Relaxed point defects in GaAl2P3 (Cmc21)

Each is one defect in a periodic cell, named by the atoms that it adds and removes. Nearby atoms may have rearranged, and its site needn't be the most stable one. Unless it was free, the lattice is the bulk crystal's, which may come from another functional.

One interstitial H atom (Al12Ga6HP18), relaxed in r2SCAN with the lattice free:
37
Lattice="0 -6.7292 6.3378 5.7951 3.4014 6.3765 0 0.0736 19.0909" pbc="T T T"
Al 1.966 1.045 3.212
P 1.907 1.129 5.576
Al 1.899 -1.106 6.359
Al 3.842 2.25 6.38
P 1.955 -1.036 8.739
P 3.851 2.243 8.761
Al 3.832 -2.236 9.548
Ga 5.774 1.126 9.589
P 3.811 -2.242 11.912
P 5.774 1.122 11.979
Ga 5.774 -1.168 12.647
Al 3.855 2.295 12.736
Al 1.925 -1.062 12.751
P 5.774 -1.457 14.99
P 1.921 -1.072 15.125
H 5.774 -0.016 15.403
Al 1.911 -5.553 15.904
Al 3.787 -2.283 15.926
Al 1.921 1.166 15.924
Ga 5.774 1.633 16.08
P 1.91 -5.556 18.288
P 3.846 -2.199 18.291
P 1.942 1.159 18.289
P 5.774 1.233 18.371
Al 1.911 -1.077 19.094
Ga 5.774 -1.059 19.072
P 3.799 -4.364 21.454
P 1.902 -1.085 21.475
P 5.774 -1.035 21.468
Al 3.843 -2.152 22.281
Ga 5.774 1.199 22.285
P 3.843 -2.154 24.665
P 5.774 1.202 24.669
Al 3.828 -4.39 25.466
Ga 5.774 -1.032 25.477
P 3.832 -4.4 27.839
P 5.774 -1.036 27.86
